Relaxed point defects in Zn3In2O6 (P1)

Each is one defect in a periodic cell, named by the atoms that it adds and removes. Nearby atoms may have rearranged, and its site needn't be the most stable one. Unless it was free, the lattice is the bulk crystal's, which may come from another functional.

One O vacancy (In16O47Zn24, charge +2), loosely relaxed in r2SCAN:
87
Lattice="5.8073 -6.7303 0.0029 5.8229 6.7256 0.0017 1.0061 1.7083 14.1542" pbc="T T T"
Zn 5.724 -3.339 0.138
Zn 2.892 -1.663 0.059
Zn 8.368 -1.657 0.147
In 8.768 1.643 0.09
Zn 5.989 3.111 0.115
In 2.947 1.677 0.151
O 7.645 -3.397 0.52
O 4.799 -1.655 0.584
O 7.587 0.064 0.611
O 4.917 1.55 0.608
O 7.849 3.396 0.561
O 4.902 -5.128 0.669
O 1.883 -0.045 0.657
O 8.787 -1.633 2.265
O 5.804 3.428 2.262
O 5.872 -3.388 2.677
Zn 7.769 -3.296 2.737
Zn 7.803 0.039 2.719
Zn 4.932 1.712 2.708
Zn 7.731 3.415 2.733
Zn 4.876 -5 2.796
In 4.806 -1.674 2.776
Zn 1.951 0.072 2.786
O 2.794 -1.626 2.861
O 8.743 1.742 3.007
O 2.97 1.751 2.959
O 5.888 0.066 3.129
In 4.836 5.02 3.052
O 5.844 6.785 3.183
O 7.733 -3.131 4.962
O 7.926 -0.071 5.039
O 5.004 1.893 5.031
O 7.619 3.534 5.01
O 4.795 -1.727 5.056
O 2.059 0.024 5.166
O 10.763 1.857 5.153
O 4.786 4.974 5.151
In 8.719 1.825 5.33
In 2.961 1.854 5.319
In 5.87 0.021 5.371
In 5.857 6.769 5.478
Zn 5.889 -3.243 5.627
Zn 2.905 -1.681 5.567
Zn 8.712 -1.672 5.786
Zn 5.874 3.446 5.815
O 5.855 0.053 7.516
O 8.722 1.747 7.518
O 2.946 1.767 7.505
O 5.858 -3.307 7.619
O 2.937 -1.628 7.581
O 5.832 6.762 7.595
O 8.754 -1.628 7.716
O 5.849 3.435 7.743
Zn 4.858 -1.637 8.136
Zn 1.99 0.054 8.126
Zn 10.672 1.75 8.135
Zn 7.774 -3.319 8.19
Zn 7.785 0.068 8.191
Zn 4.871 1.725 8.154
Zn 7.817 3.448 8.185
Zn 4.872 5.105 8.266
O 7.795 -3.332 10.142
O 4.86 -1.62 10.1
O 1.923 0.032 10.104
O 7.788 0.024 10.149
O 4.876 1.704 10.102
O 10.672 1.696 10.107
O 7.797 3.434 10.146
O 4.861 5.102 10.218
In 5.835 -3.31 11.073
In 2.945 1.694 11.1
In 8.749 1.706 11.146
In 5.852 3.398 11.144
In 8.722 -1.638 11.242
In 5.826 0.023 11.184
In 8.743 5.116 11.169
In 5.824 6.761 11.21
O 6.785 -5.012 12.195
O 3.877 0.057 12.233
O 6.809 1.719 12.172
O 3.904 3.361 12.223
O 9.741 3.395 12.177
O 6.767 -1.676 12.27
O 6.8 5.098 12.347
O 9.722 0.068 12.371
Zn 7.026 -4.705 14.021
Zn 6.758 1.621 14.101

One Zn vacancy (In16O48Zn23, charge -2), loosely relaxed in r2SCAN:
87
Lattice="5.8073 -6.7303 0.0029 5.8229 6.7256 0.0017 1.0061 1.7083 14.1542" pbc="T T T"
Zn 2.909 -1.637 0.089
Zn 8.7 -1.63 0.15
In 2.918 1.713 0.124
In 8.729 1.687 0.14
Zn 5.809 -3.338 0.155
Zn 5.826 3.394 0.159
O 7.771 3.44 0.526
O 4.903 -5.106 0.606
O 7.745 -3.293 0.551
O 4.839 -1.62 0.573
O 1.876 0.002 0.598
O 7.663 0.009 0.646
O 4.909 1.639 0.608
O 4.852 5.107 0.565
O 5.855 -3.412 2.574
O 5.87 3.314 2.56
Zn 4.883 -5.033 2.741
O 2.82 -1.629 2.71
O 8.64 -1.631 2.687
Zn 1.971 0.065 2.726
Zn 7.741 -3.313 2.808
In 4.831 -1.686 2.768
Zn 7.759 0.056 2.786
Zn 4.877 1.707 2.752
Zn 7.754 3.413 2.798
In 4.846 5.043 2.759
O 2.936 1.737 2.982
O 8.76 1.734 2.982
O 5.887 6.79 3.126
O 5.842 0.069 3.169
O 7.661 -3.186 5.003
O 4.785 -1.788 5.013
O 7.668 3.549 4.998
O 4.806 4.98 4.999
O 2.087 -0.02 5.138
O 7.874 -0.02 5.088
O 10.804 1.825 5.057
O 4.955 1.874 5.069
In 5.835 0 5.448
In 2.93 1.844 5.403
In 8.75 1.823 5.387
In 5.866 6.718 5.406
Zn 5.849 -3.284 5.708
Zn 2.935 -1.698 5.668
Zn 8.725 -1.658 5.682
Zn 5.858 3.472 5.703
O 5.442 0.034 7.447
O 8.927 2.026 7.425
O 8.94 -1.931 7.535
O 2.865 1.733 7.55
O 5.842 6.767 7.545
O 2.874 -1.629 7.635
O 5.855 -3.285 7.669
O 5.881 3.401 7.661
Zn 1.972 0.048 8.144
Zn 4.85 1.742 8.139
Zn 7.775 -3.274 8.192
Zn 4.82 -1.639 8.193
Zn 10.676 1.732 8.163
Zn 7.798 3.387 8.185
Zn 4.875 5.091 8.203
O 1.949 0.041 10.12
O 4.862 1.746 10.109
O 10.712 1.718 10.127
O 7.805 3.431 10.147
O 7.789 -3.322 10.151
O 4.847 -1.646 10.159
O 7.764 0.03 10.228
O 4.902 5.112 10.163
In 2.943 1.72 11.135
In 8.734 1.681 11.109
In 5.866 3.424 11.147
In 5.857 -3.314 11.159
In 8.718 -1.592 11.173
In 5.863 0.041 11.163
In 8.746 5.106 11.203
In 5.843 6.77 11.227
O 6.824 -5.002 12.205
O 3.908 0.073 12.237
O 6.789 1.768 12.216
O 3.912 3.419 12.199
O 9.725 3.371 12.21
O 6.771 -1.676 12.3
O 9.74 0.073 12.297
O 6.822 5.089 12.284
Zn 6.829 8.415 14.149
Zn 6.811 1.693 14.152

One Zn vacancy (In16O48Zn23, charge -1, atomic moments summing to 0.9 μB), loosely relaxed in r2SCAN:
87
Lattice="5.8073 -6.7303 0.0029 5.8229 6.7256 0.0017 1.0061 1.7083 14.1542" pbc="T T T"
Zn 2.906 -1.64 0.09
In 2.918 1.71 0.127
In 8.728 1.687 0.13
Zn 5.808 -3.34 0.157
Zn 8.698 -1.632 0.151
Zn 5.826 3.396 0.157
O 7.769 3.436 0.532
O 4.901 -5.104 0.606
O 7.746 -3.294 0.561
O 4.839 -1.622 0.57
O 1.874 0.001 0.602
O 7.664 0.008 0.649
O 4.911 1.637 0.608
O 4.848 5.108 0.562
O 5.857 -3.414 2.578
O 5.867 3.317 2.567
Zn 4.878 -5.034 2.733
O 2.817 -1.629 2.718
O 8.636 -1.629 2.71
Zn 1.965 0.064 2.72
Zn 4.876 1.708 2.742
Zn 7.741 -3.313 2.807
In 4.83 -1.683 2.758
Zn 7.755 0.06 2.775
Zn 7.753 3.411 2.789
In 4.843 5.047 2.751
O 2.935 1.737 2.991
O 8.759 1.732 3.004
O 5.882 6.79 3.136
O 5.842 0.073 3.171
O 7.674 -3.178 5.016
O 4.788 -1.789 5.012
O 7.668 3.551 5.001
O 4.795 4.981 5.024
O 2.084 -0.023 5.142
O 7.868 -0.017 5.116
O 10.805 1.831 5.07
O 4.956 1.878 5.077
In 5.823 0.001 5.428
In 2.933 1.829 5.377
In 8.755 1.831 5.364
In 5.87 6.725 5.398
Zn 5.852 -3.278 5.698
Zn 2.94 -1.698 5.651
Zn 8.73 -1.645 5.656
Zn 5.867 3.471 5.69
O 5.445 0.029 7.442
O 8.922 2.037 7.427
O 8.934 -1.933 7.536
O 2.875 1.74 7.541
O 5.829 6.764 7.544
O 2.872 -1.624 7.625
O 5.855 -3.283 7.664
O 5.86 3.416 7.658
Zn 1.964 0.05 8.145
Zn 4.859 1.729 8.146
Zn 7.768 -3.312 8.197
Zn 4.814 -1.637 8.193
Zn 10.674 1.735 8.168
Zn 7.793 3.404 8.185
Zn 4.89 5.097 8.224
O 7.8 -3.315 10.14
O 1.948 0.044 10.112
O 4.867 1.745 10.106
O 10.715 1.717 10.122
O 7.803 3.425 10.139
O 4.851 -1.649 10.151
O 7.771 0.016 10.211
O 4.897 5.111 10.163
In 2.944 1.714 11.143
In 8.741 1.68 11.113
In 5.862 -3.312 11.164
In 8.724 -1.598 11.203
In 5.857 0.034 11.17
In 5.869 3.421 11.161
In 8.744 5.11 11.203
In 5.85 6.771 11.237
O 6.825 -4.996 12.202
O 3.91 0.069 12.237
O 6.799 1.754 12.21
O 3.915 3.412 12.199
O 9.726 3.374 12.198
O 6.778 -1.671 12.301
O 9.738 0.072 12.298
O 6.822 5.087 12.283
Zn 6.829 8.417 14.148
Zn 6.813 1.69 14.152

One In vacancy (In15O48Zn24, charge -3), loosely relaxed in r2SCAN:
87
Lattice="5.8073 -6.7303 0.0029 5.8229 6.7256 0.0017 1.0061 1.7083 14.1542" pbc="T T T"
Zn 5.85 -3.332 0.012
Zn 8.709 -1.745 0.036
Zn 5.791 -0.015 0.008
Zn 5.8 3.433 0.011
In 8.654 1.73 0.19
O 4.877 -5.034 0.593
O 7.642 -3.202 0.59
O 4.8 -1.655 0.596
O 1.798 -0.101 0.585
O 7.736 -0.058 0.636
O 5.221 1.704 0.585
O 7.749 3.515 0.643
O 4.839 5.101 0.595
Zn 4.831 1.701 2.442
Zn 7.772 -3.404 2.499
Zn 1.986 0.132 2.454
Zn 4.893 -5.025 2.658
Zn 7.744 0.004 2.712
In 4.809 -1.71 2.752
Zn 7.707 3.459 2.769
In 4.842 5.044 2.751
O 5.879 -3.429 3.023
O 8.626 -1.692 2.985
O 8.748 1.729 2.953
O 2.791 -1.56 3.063
O 5.802 3.269 3.098
O 5.807 0.091 3.177
O 2.969 1.708 3.158
O 5.909 6.81 3.179
O 4.79 -1.75 5.076
O 7.863 -0.02 5.132
O 7.717 3.514 5.107
O 4.804 5.013 5.073
O 10.72 1.781 5.247
O 7.692 -3.209 5.342
In 2.945 1.821 5.335
In 5.848 -0.037 5.409
In 8.716 1.795 5.359
In 5.858 6.727 5.416
Zn 5.859 3.458 5.53
Zn 5.828 -3.307 5.55
Zn 2.931 -1.678 5.555
Zn 8.75 -1.668 5.568
O 2.048 0.011 5.591
O 4.958 1.774 5.621
O 5.796 -3.32 7.604
O 2.961 -1.68 7.624
O 8.779 -1.621 7.602
O 5.888 -0.043 7.573
O 8.706 1.73 7.552
O 2.93 1.792 7.592
O 5.886 3.491 7.599
O 5.789 6.779 7.583
Zn 1.994 0.068 8
Zn 4.902 1.762 8
Zn 7.746 -3.287 8.084
Zn 4.861 -1.665 8.145
Zn 7.812 0.012 8.148
Zn 10.663 1.745 8.116
Zn 7.773 3.428 8.164
Zn 4.871 5.084 8.174
O 1.967 0.072 10.025
O 4.935 1.689 10.007
O 7.726 -3.284 10.06
O 4.848 -1.65 10.108
O 7.805 0.021 10.107
O 10.644 1.754 10.087
O 7.786 3.403 10.135
O 4.907 5.139 10.117
In 5.836 -3.312 11.119
In 5.842 0.046 11.108
In 2.954 1.757 11.072
In 8.734 5.125 11.112
In 5.857 6.799 11.108
In 8.761 -1.665 11.213
In 8.74 1.711 11.158
In 5.829 3.405 11.185
O 3.908 3.375 12.049
O 6.78 -4.992 12.149
O 6.766 -1.632 12.198
O 3.903 0.054 12.165
O 9.737 0.072 12.211
O 6.819 1.692 12.195
O 9.706 3.421 12.236
O 6.839 5.139 12.191
Zn 6.844 -4.986 14.107
Zn 3.878 0.166 14.145

One In vacancy (In15O48Zn24, charge -2, atomic moments summing to 0.9 μB), loosely relaxed in r2SCAN:
87
Lattice="5.8073 -6.7303 0.0029 5.8229 6.7256 0.0017 1.0061 1.7083 14.1542" pbc="T T T"
Zn 5.81 -3.348 0.085
Zn 8.715 -1.68 0.088
In 8.651 1.733 0.212
O 4.873 -5.066 0.589
O 7.675 -3.229 0.649
O 4.805 -1.641 0.577
O 1.811 -0.111 0.601
O 7.684 -0.048 0.606
O 5.189 1.732 0.592
O 7.742 3.523 0.646
O 4.851 5.1 0.577
Zn 2.002 0.111 2.475
Zn 4.841 1.71 2.459
Zn 4.883 -5.061 2.699
O 5.871 -3.423 2.75
Zn 7.785 -3.407 2.652
In 4.797 -1.69 2.747
Zn 7.73 0.018 2.709
In 4.869 5.038 2.736
O 8.639 -1.681 2.764
Zn 7.717 3.447 2.773
O 8.738 1.723 2.892
O 2.79 -1.576 3.086
O 5.814 3.265 3.135
O 5.801 0.098 3.172
O 2.986 1.689 3.16
O 5.929 6.79 3.175
O 4.829 -1.781 5.048
O 4.757 5.01 5.049
O 7.672 -3.194 5.081
O 7.889 -0.045 5.06
O 10.75 1.815 5.101
O 7.737 3.489 5.128
In 2.93 1.82 5.347
In 5.86 -0.036 5.4
In 8.741 1.774 5.38
In 5.844 6.72 5.405
Zn 2.954 -1.686 5.544
Zn 5.857 3.452 5.481
Zn 5.851 -3.31 5.646
Zn 8.72 -1.696 5.637
O 2.042 -0.002 5.57
O 4.947 1.766 5.625
O 5.815 -3.335 7.628
O 2.974 -1.675 7.613
O 8.751 -1.643 7.616
O 5.897 -0.047 7.562
O 8.725 1.712 7.551
O 2.901 1.814 7.571
O 5.879 3.497 7.58
O 5.777 6.787 7.559
Zn 1.991 0.06 8.004
Zn 4.898 1.769 7.994
Zn 7.766 3.432 8.142
Zn 7.748 -3.293 8.178
Zn 4.86 -1.657 8.171
Zn 7.806 0.013 8.186
Zn 10.669 1.729 8.164
Zn 4.871 5.082 8.171
O 1.967 0.089 10.021
O 4.921 1.695 9.997
O 7.721 -3.274 10.116
O 4.866 -1.65 10.125
O 7.806 0.018 10.135
O 10.646 1.755 10.117
O 7.785 3.405 10.119
O 4.892 5.156 10.109
In 5.836 0.053 11.132
In 2.965 1.763 11.102
In 8.73 5.131 11.104
In 5.856 6.797 11.13
In 5.833 -3.302 11.183
In 8.768 -1.656 11.246
In 8.738 1.722 11.183
In 5.817 3.414 11.164
O 3.919 3.387 12.101
O 6.792 -4.998 12.162
O 3.899 0.057 12.166
O 6.803 1.714 12.187
O 9.697 3.431 12.248
O 6.838 5.131 12.187
O 6.782 -1.619 12.259
O 9.728 0.072 12.255
Zn 3.882 0.158 14.135
Zn 1.05 1.741 14.111
Zn 6.758 1.726 14.146
Zn 6.819 5.153 14.154

One interstitial O atom (In16O49Zn24, charge -2), loosely relaxed in r2SCAN:
89
Lattice="5.8073 -6.7303 0.0029 5.8229 6.7256 0.0017 1.0061 1.7083 14.1542" pbc="T T T"
Zn 2.869 -1.636 0.145
Zn 8.733 -1.629 0.093
Zn 5.798 3.418 0.095
Zn 5.814 -3.337 0.161
In 8.719 1.697 0.176
In 2.91 1.696 0.266
O 7.742 -3.249 0.382
O 4.829 -1.618 0.544
O 4.973 1.668 0.539
O 7.709 3.433 0.511
O 4.906 -5.097 0.569
O 1.823 -0.03 0.585
O 7.677 -0.023 0.594
O 4.858 5.105 0.572
O 5.896 -3.42 2.515
O 2.839 -1.671 2.641
O 2.941 1.735 2.564
Zn 4.869 -5.02 2.742
O 8.647 -1.637 2.704
Zn 7.739 0.03 2.706
Zn 4.862 1.709 2.731
In 4.849 -1.715 2.76
Zn 1.983 0.047 2.771
O 8.718 1.711 2.818
O 5.844 3.325 2.76
Zn 7.736 3.399 2.776
In 4.857 5.088 2.774
Zn 7.774 -3.336 2.867
O 5.831 0.067 3.145
O 5.894 6.819 3.156
O 7.762 -3.201 4.948
O 2.21 -0.051 4.934
O 10.662 1.866 4.938
O 4.85 -1.831 5.037
O 4.845 5.057 5.049
O 7.845 -0.031 5.129
O 4.851 1.821 5.116
O 7.676 3.521 5.051
In 5.797 -0.012 5.398
In 8.703 1.799 5.395
In 5.944 6.835 5.489
Zn 2.961 -1.698 5.6
Zn 8.776 -1.683 5.593
Zn 5.81 3.458 5.624
In 2.856 1.8 5.723
Zn 5.929 -3.398 5.766
O 6.81 -5.09 6.741
O 5.889 0.059 7.54
O 8.651 -1.742 7.587
O 2.855 -1.511 7.585
O 8.758 1.746 7.552
O 5.931 3.394 7.615
O 5.579 6.494 7.644
O 5.667 -3.094 7.75
O 3.217 1.81 7.833
Zn 7.839 -0.006 8.134
Zn 1.804 0.184 8.112
Zn 10.796 1.707 8.067
Zn 7.635 -3.389 8.173
Zn 4.744 -1.48 8.218
Zn 7.842 3.484 8.162
Zn 4.729 4.883 8.228
Zn 5.08 1.739 8.26
O 7.786 -3.299 10.146
O 7.779 0.024 10.105
O 1.933 0.059 10.089
O 10.704 1.736 10.062
O 7.816 3.436 10.124
O 4.833 -1.569 10.174
O 4.947 1.727 10.205
O 4.836 5.032 10.187
In 5.838 -3.294 11.123
In 2.946 1.727 11.127
In 8.771 1.718 11.105
In 5.825 6.768 11.14
In 5.874 3.416 11.22
In 8.74 5.128 11.211
In 8.734 -1.631 11.273
In 5.844 0.044 11.258
O 6.788 -4.998 12.15
O 9.732 0.094 12.22
O 6.871 1.73 12.199
O 9.733 3.395 12.212
O 6.808 5.113 12.233
O 6.78 -1.642 12.262
O 3.872 0.078 12.265
O 3.915 3.372 12.272
Zn 6.817 1.69 14.15
Zn 12.624 1.691 14.101

One interstitial O atom (In16O49Zn24, charge -1, atomic moments summing to 0.9 μB), loosely relaxed in r2SCAN:
89
Lattice="5.8073 -6.7303 0.0029 5.8229 6.7256 0.0017 1.0061 1.7083 14.1542" pbc="T T T"
Zn 2.877 -1.649 0.135
Zn 8.735 -1.629 0.064
In 8.708 1.691 0.139
Zn 5.806 3.411 0.075
Zn 5.82 -3.338 0.166
In 2.919 1.696 0.262
O 7.757 -3.244 0.458
O 4.828 -1.614 0.544
O 4.884 -5.104 0.575
O 1.839 -0.037 0.585
O 7.683 -0.029 0.607
O 4.983 1.67 0.561
O 7.712 3.423 0.553
O 4.853 5.083 0.583
O 5.875 -3.426 2.5
O 2.934 1.725 2.598
Zn 4.845 -5.028 2.719
O 2.833 -1.668 2.707
Zn 7.721 0.037 2.701
Zn 4.86 1.702 2.71
Zn 7.762 -3.328 2.798
In 4.844 -1.714 2.752
O 8.635 -1.622 2.812
Zn 1.969 0.042 2.751
Zn 7.722 3.402 2.755
In 4.845 5.07 2.774
O 8.694 1.708 2.908
O 5.833 3.315 2.865
O 5.882 6.81 3.135
O 5.819 0.065 3.167
O 7.715 -3.194 4.932
O 10.662 1.89 4.902
O 2.17 -0.043 4.987
O 4.854 -1.838 5.057
O 7.67 3.536 5.096
O 4.824 5.067 5.073
O 7.821 -0.025 5.208
O 4.84 1.817 5.156
In 8.69 1.803 5.335
In 5.783 -0.004 5.413
In 5.905 6.828 5.418
Zn 2.956 -1.696 5.601
Zn 8.75 -1.682 5.566
In 2.851 1.818 5.649
Zn 5.802 3.459 5.595
Zn 5.888 -3.366 5.742
O 6.699 -4.96 6.62
O 8.797 1.742 7.525
O 8.721 -1.715 7.584
O 2.902 -1.565 7.597
O 5.873 0.069 7.561
O 5.895 3.383 7.607
O 5.762 6.554 7.626
O 5.73 -3.08 7.746
O 3.102 1.73 7.785
Zn 7.844 0.015 8.117
Zn 10.783 1.733 8.079
Zn 7.821 3.447 8.127
Zn 7.697 -3.337 8.19
Zn 4.773 -1.48 8.239
Zn 1.894 0.088 8.158
Zn 5.004 1.742 8.24
Zn 4.809 4.949 8.193
O 1.951 0.05 10.119
O 7.78 0.022 10.093
O 10.722 1.734 10.056
O 7.814 3.428 10.099
O 7.802 -3.312 10.15
O 4.857 -1.594 10.181
O 4.92 1.722 10.186
O 4.854 5.057 10.154
In 5.858 -3.307 11.148
In 8.773 1.711 11.082
In 8.743 -1.631 11.245
In 2.952 1.719 11.17
In 5.869 3.414 11.191
In 8.748 5.117 11.2
In 5.835 6.769 11.156
In 5.849 0.041 11.252
O 6.792 -5.006 12.183
O 9.73 0.088 12.214
O 6.87 1.734 12.187
O 9.73 3.387 12.192
O 6.814 5.097 12.232
O 6.799 -1.645 12.271
O 3.886 0.056 12.273
O 3.926 3.388 12.272
Zn 6.819 1.687 14.14
Zn 6.819 8.414 14.137

One interstitial Zn atom (In16O48Zn25, charge +2), loosely relaxed in r2SCAN:
89
Lattice="5.8073 -6.7303 0.0029 5.8229 6.7256 0.0017 1.0061 1.7083 14.1542" pbc="T T T"
Zn 2.918 -1.644 0.013
Zn 8.679 -1.624 0.016
Zn 5.81 -0.029 0.009
In 2.891 1.72 0.062
In 8.726 1.691 0.144
Zn 5.824 3.407 0.221
O 4.955 -5.016 0.565
O 7.701 -3.278 0.598
O 4.848 -1.694 0.601
O 1.881 -0.015 0.59
O 4.867 1.618 0.568
O 7.806 3.463 0.576
O 4.78 5.16 0.579
O 7.694 -0.024 0.662
O 5.82 3.324 2.465
Zn 4.915 -5.032 2.577
Zn 7.742 -3.344 2.631
Zn 1.954 0.046 2.622
Zn 4.856 1.692 2.72
Zn 7.719 3.426 2.734
In 4.84 -1.731 2.762
Zn 7.747 0.019 2.758
In 4.833 5.072 2.769
O 2.82 -1.605 3.008
O 8.805 1.724 2.955
O 8.614 -1.696 3.056
O 5.82 0.052 3.108
O 2.884 1.72 3.085
O 5.888 -3.474 3.167
O 5.893 6.843 3.204
O 7.564 3.511 4.943
O 4.865 4.985 5.025
O 4.805 -1.76 5.073
O 7.796 0 5.09
O 4.965 1.854 5.088
In 8.645 1.828 5.238
Zn 5.873 -3.337 5.343
In 2.95 1.804 5.328
Zn 2.913 -1.771 5.414
Zn 8.785 -1.589 5.443
In 5.788 0.003 5.427
In 5.865 6.729 5.431
O 7.745 -3.192 5.616
O 2.08 -0.032 5.553
O 10.66 1.778 5.588
Zn 5.82 3.455 5.753
O 3.039 -1.857 7.523
O 8.498 1.768 7.454
O 8.884 -1.423 7.551
O 5.766 0.002 7.572
O 2.934 1.73 7.613
O 5.923 6.838 7.64
O 5.782 3.453 7.698
O 5.905 -3.434 7.756
Zn 7.919 -3.078 7.783
Zn 2.207 -0.162 7.817
Zn 10.393 1.786 7.772
Zn 7.716 0.068 8.094
Zn 4.909 -1.759 8.164
Zn 4.854 1.733 8.181
Zn 7.704 3.425 8.184
Zn 4.922 5.183 8.216
Zn 6.748 -5.014 8.932
O 7.749 -3.402 9.962
O 1.9 0.153 9.97
O 10.766 1.707 10.003
O 4.843 -1.614 10.136
O 7.779 0.062 10.063
O 4.904 1.748 10.13
O 7.814 3.439 10.142
O 4.906 5.098 10.169
In 8.733 -1.624 11.047
In 5.834 -3.288 11.142
In 5.85 0.066 11.135
In 2.965 1.726 11.129
In 8.766 1.72 11.105
In 5.889 3.416 11.182
In 8.737 5.125 11.167
In 5.842 6.752 11.262
O 6.819 -4.976 12.169
O 6.841 -1.641 12.154
O 3.891 0.066 12.197
O 9.688 0.065 12.202
O 6.836 1.716 12.208
O 3.868 3.437 12.15
O 9.746 3.378 12.205
O 6.845 5.112 12.295
Zn 6.821 -1.59 14.101
Zn 6.816 8.416 14.107

One interstitial In atom (In17O48Zn24, charge +3), loosely relaxed in r2SCAN:
89
Lattice="5.8073 -6.7303 0.0029 5.8229 6.7256 0.0017 1.0061 1.7083 14.1542" pbc="T T T"
Zn 2.925 -1.659 0.047
Zn 8.674 -1.619 0.021
Zn 5.811 -0.032 0.005
In 2.901 1.727 0.095
In 8.719 1.681 0.159
Zn 5.825 3.395 0.231
O 4.952 -5.008 0.564
O 7.702 -3.268 0.599
O 4.856 -1.696 0.606
O 1.888 -0.018 0.584
O 4.875 1.606 0.579
O 7.806 3.453 0.595
O 4.773 5.16 0.58
O 7.689 -0.032 0.678
O 5.814 3.324 2.458
Zn 4.918 -5.022 2.566
Zn 7.754 -3.322 2.61
Zn 1.947 0.041 2.602
In 4.85 -1.719 2.748
Zn 4.861 1.691 2.712
Zn 7.713 3.417 2.727
Zn 7.742 0.021 2.757
In 4.843 5.075 2.762
O 2.822 -1.607 3.011
O 8.815 1.718 2.964
O 8.623 -1.689 3.099
O 5.819 0.061 3.12
O 2.878 1.724 3.055
O 5.899 -3.473 3.166
O 5.892 6.857 3.205
O 7.534 3.489 4.918
O 4.881 4.987 5.016
O 4.812 -1.761 5.054
O 7.777 0.002 5.108
O 4.941 1.855 5.115
In 8.633 1.822 5.223
Zn 5.872 -3.346 5.262
Zn 2.909 -1.796 5.278
Zn 8.791 -1.582 5.344
In 2.928 1.807 5.265
In 5.772 0.005 5.429
In 5.849 6.741 5.418
O 2.083 -0.044 5.511
O 7.742 -3.187 5.621
O 10.649 1.792 5.658
Zn 5.811 3.455 5.759
O 8.439 1.784 7.443
O 3.093 -1.961 7.455
O 8.924 -1.363 7.518
Zn 2.271 -0.286 7.613
O 5.748 0.015 7.577
O 2.883 1.699 7.618
O 6.016 6.79 7.627
Zn 7.927 -2.961 7.684
O 5.747 3.458 7.706
O 5.931 -3.397 7.768
Zn 10.294 1.966 7.753
Zn 7.711 0.079 8.092
Zn 4.911 -1.715 8.191
Zn 4.84 1.737 8.196
Zn 7.66 3.436 8.191
Zn 4.926 5.196 8.251
In 6.837 -5.065 8.899
O 7.759 -3.418 10.004
O 10.773 1.712 9.989
O 1.921 0.114 10.066
O 7.778 0.054 10.058
O 4.882 1.746 10.146
O 7.813 3.437 10.142
O 4.844 -1.627 10.151
O 4.913 5.11 10.195
In 8.739 -1.618 11.061
In 5.849 0.061 11.134
In 8.748 1.715 11.107
In 5.825 -3.279 11.2
In 2.99 1.714 11.238
In 5.887 3.411 11.187
In 8.743 5.108 11.191
In 5.839 6.729 11.349
O 6.807 -4.975 12.204
O 6.851 -1.638 12.159
O 3.912 0.039 12.234
O 9.678 0.079 12.211
O 6.828 1.71 12.206
O 9.735 3.356 12.217
O 3.874 3.451 12.179
O 6.85 5.085 12.324
Zn 6.825 -1.588 14.103
Zn 6.818 8.421 14.152

One interstitial In atom (In17O48Zn24, charge +1), loosely relaxed in r2SCAN:
89
Lattice="5.8073 -6.7303 0.0029 5.8229 6.7256 0.0017 1.0061 1.7083 14.1542" pbc="T T T"
Zn 5.774 -3.297 0.035
In 2.965 1.712 0.102
In 8.783 1.752 0.084
O 7.729 -3.225 0.422
O 1.902 -0.072 0.454
O 5.04 1.701 0.462
O 4.846 5.086 0.523
O 7.74 0.02 0.587
O 4.957 -5.028 0.705
O 4.856 -1.627 0.678
O 7.804 3.479 0.673
Zn 7.702 -3.268 2.367
Zn 1.891 -0.113 2.386
Zn 4.999 1.665 2.433
O 2.965 1.713 2.489
Zn 7.719 0.179 2.556
In 4.842 5.099 2.627
Zn 7.883 3.425 2.737
Zn 4.934 -5.02 2.842
In 4.873 -1.673 2.864
O 8.579 -1.586 2.867
O 5.893 3.328 2.875
O 5.965 -3.404 3.089
O 2.835 -1.573 3.141
O 8.78 1.701 3.126
O 5.955 6.749 3.23
O 5.888 0.149 3.256
In 2.636 1.571 4.578
Zn 8.434 -1.551 4.802
Zn 5.927 3.316 4.865
O 4.854 -1.736 5.13
O 4.65 4.877 5.091
O 10.813 1.738 5.195
O 7.724 3.481 5.242
O 4.63 1.898 5.269
O 7.873 -3.319 5.375
In 8.785 1.759 5.441
In 5.7 0.107 5.529
In 5.786 6.588 5.531
Zn 5.903 -3.318 5.621
Zn 2.959 -1.689 5.623
O 2.02 0.024 5.732
O 7.768 -0.03 5.651
In 3.834 3.439 6.663
O 5.782 -3.312 7.624
O 5.768 0.001 7.649
O 8.722 1.752 7.61
O 5.781 6.798 7.648
O 2.909 -1.683 7.663
O 5.699 3.418 7.724
O 8.822 -1.768 7.871
O 3.003 1.895 7.886
Zn 7.814 -0.035 7.999
Zn 2.036 0.119 7.991
Zn 7.693 3.414 8.096
Zn 4.792 -1.689 8.183
Zn 10.633 1.765 8.166
Zn 7.535 -3.312 8.395
Zn 4.956 1.599 8.381
Zn 4.972 5.226 8.406
O 7.771 0.02 10.036
O 1.958 0.083 10.038
O 4.889 -1.644 10.13
O 10.706 1.754 10.115
O 7.768 3.412 10.088
O 7.762 -3.297 10.278
O 4.912 1.736 10.261
O 4.914 5.1 10.283
In 8.74 1.717 11.039
In 8.743 5.12 11.045
In 5.818 -3.306 11.198
In 8.734 -1.592 11.183
In 5.871 0.025 11.165
In 2.933 1.702 11.152
In 5.907 3.415 11.231
In 5.883 6.811 11.173
O 6.791 -4.994 12.214
O 3.905 0.013 12.188
O 9.711 0.107 12.168
O 6.874 1.696 12.191
O 3.92 3.41 12.207
O 9.7 3.421 12.188
O 6.89 5.127 12.217
O 6.779 -1.616 12.257
Zn 6.794 -4.987 14.125
Zn 3.984 0.027 14.109
Zn 9.735 0.123 14.085
Zn 6.858 1.646 14.103
Zn 6.932 5.17 14.146
